Relaxed crystal structures

CoSbO3 (P4/nmm), relaxed in r2SCAN+U+rVV10:
{"group": "P4/nmm", "origin": 2, "cell": {"a": 4.146, "c": 7.49}, "sites": [["Co", "2a", 0.75, 0.25, 0], ["Sb", "2c", 0.25, 0.25, 0.3272], ["O", "2c", 0.25, 0.25, 0.044], ["O", "4f", 0.75, 0.25, 0.2476]]}

CoSbO3 (P-3), relaxed in r2SCAN+U+rVV10:
{"group": "P-3", "cell": {"a": 5.183, "c": 11.14}, "sites": [["Co", "2d", "1/3", "2/3", -0.026], ["Co", "2d", "1/3", "2/3", 0.2225], ["Sb", "2c", 0, 0, 0.1893], ["Sb", "2d", "2/3", "1/3", 0.3877], ["O", "6g", 0.3193, -0.0256, 0.1075], ["O", "6g", 0.3142, 0.3028, 0.3063]]}

CoSbO3 (Pbcm), relaxed in r2SCAN+U+rVV10:
{"group": "Pbcm", "cell": {"a": 5.221, "b": 7.233, "c": 12.747}, "sites": [["Sb", "4d", 0.0294, 0.6445, 0.75], ["Sb", "4a", 0, 0.5, 0.5], ["Co", "8e", 0.5042, 0.8416, 0.604], ["O", "8e", 0.1502, 0.4581, 0.6412], ["O", "8e", 0.6768, 0.5871, 0.5605], ["O", "4c", 0.1682, 0.75, 0.5], ["O", "4d", 0.3557, 0.7798, 0.75]]}

CoSbO3 (Pc), relaxed in r2SCAN+U+rVV10:
{"group": "Pc", "cell": {"a": 6.819, "b": 5.269, "c": 7.266, "beta": 109.74}, "sites": [["Sb", "2a", 0, -0.0072, 0.5], ["Sb", "2a", 0.511, 0.0628, 0.6073], ["Co", "2a", 0.8093, 0.5193, 0.7927], ["Co", "2a", 0.2093, 0.4968, 0.2144], ["O", "2a", 0.7233, 0.126, 0.3416], ["O", "2a", 0.2806, 0.8668, 0.6544], ["O", "2a", 0.9004, 0.6647, 0.5593], ["O", "2a", 0.1269, 0.3091, 0.4487], ["O", "2a", -0.0035, 0.1826, 0.7463], ["O", "2a", 0.5093, 0.3752, 0.7516]]}

CoSbO3 (P21/c), relaxed in r2SCAN+U+rVV10:
{"group": "P2_1/c", "cell": {"a": 5.331, "b": 7.121, "c": 12.746, "beta": 90.77}, "sites": [["Sb", "4e", 0.0338, 0.6206, 0.7448], ["Sb", "4e", 0.4955, 0.8359, 0.5889], ["Co", "2a", 0, 0.5, 0.5], ["Co", "2c", 0, 0, 0.5], ["Co", "4e", 0.5101, 0.859, 0.8776], ["O", "4e", 0.1462, 0.4398, 0.6426], ["O", "4e", 0.191, 0.4563, 0.8587], ["O", "4e", 0.6631, 0.5941, 0.5797], ["O", "4e", 0.6378, 0.6039, 0.9384], ["O", "4e", 0.1873, 0.7581, 0.5171], ["O", "4e", 0.3485, 0.7945, 0.7329]]}

CoSbO3 (P21), relaxed in r2SCAN+U+rVV10:
{"group": "P2_1", "cell": {"a": 5.396, "b": 5.428, "c": 8.088, "beta": 90.34}, "sites": [["Sb", "2a", 0.7438, 0.075, -0.0473], ["Co", "2a", 0.7341, 0.9816, 0.5293], ["Co", "2a", 0.7677, 0.5133, 0.7143], ["Sb", "2a", 0.738, 0.4968, 0.2671], ["O", "2a", 0.839, 0.4466, 0.0311], ["O", "2a", 0.63, 0.6119, 0.4853], ["O", "2a", 0.4804, 0.2744, 0.8146], ["O", "2a", 0.4175, 0.3197, 0.2311], ["O", "2a", 0.0911, 0.7038, 0.64], ["O", "2a", 0.0673, 0.6721, 0.2739]]}

CoSbO3 (R-3), relaxed in r2SCAN+U+rVV10:
{"group": "R-3", "cell": {"a": 5.183, "c": 33.737}, "sites": [["Co", "6c", "1/3", "2/3", -0.0086], ["Co", "6c", "1/3", "2/3", 0.0734], ["Sb", "6c", 0, 0, 0.0625], ["Sb", "6c", "2/3", "1/3", 0.1281], ["O", "18f", 0.3193, -0.0253, 0.0355], ["O", "18f", 0.3142, 0.3035, 0.1012]]}

CoSbO3 (Pca21), relaxed in r2SCAN+U+rVV10:
{"group": "Pca2_1", "cell": {"a": 7.15, "b": 5.397, "c": 12.624}, "sites": [["Sb", "4a", 0.6295, 0.0455, 0.75], ["Co", "4a", 0.5022, 0.0234, 0.5035], ["Sb", "4a", 0.8452, 0.4864, 0.5934], ["Co", "4a", 0.8636, 0.5265, 0.8851], ["O", "4a", 0.4468, 0.1994, 0.6487], ["O", "4a", 0.4582, 0.1398, 0.8637], ["O", "4a", 0.5998, 0.6624, 0.5848], ["O", "4a", 0.6041, 0.6248, 0.9477], ["O", "4a", 0.7605, 0.1767, 0.5299], ["O", "4a", 0.7943, 0.3606, 0.7438]]}

CoSbO3 (P21/c), relaxed in r2SCAN+U+rVV10:
{"group": "P2_1/c", "cell": {"a": 5.416, "b": 12.67, "c": 7.645, "beta": 110.81}, "sites": [["Co", "4e", 0.4263, 0.102, 0.3575], ["Co", "4e", 0.4472, 0.1097, 0.8627], ["Sb", "2a", 0, 0, 0], ["Sb", "2c", 0, 0, 0.5], ["Sb", "4e", 0.1262, 0.7495, 0.2838], ["O", "4e", 0.011, 0.0444, 0.2527], ["O", "4e", 0.1595, 0.6405, 0.5935], ["O", "4e", 0.1642, 0.6399, 0.9893], ["O", "4e", 0.2592, 0.2504, 0.3143], ["O", "4e", 0.3583, 0.0552, 0.0786], ["O", "4e", 0.3631, 0.0516, 0.6024]]}
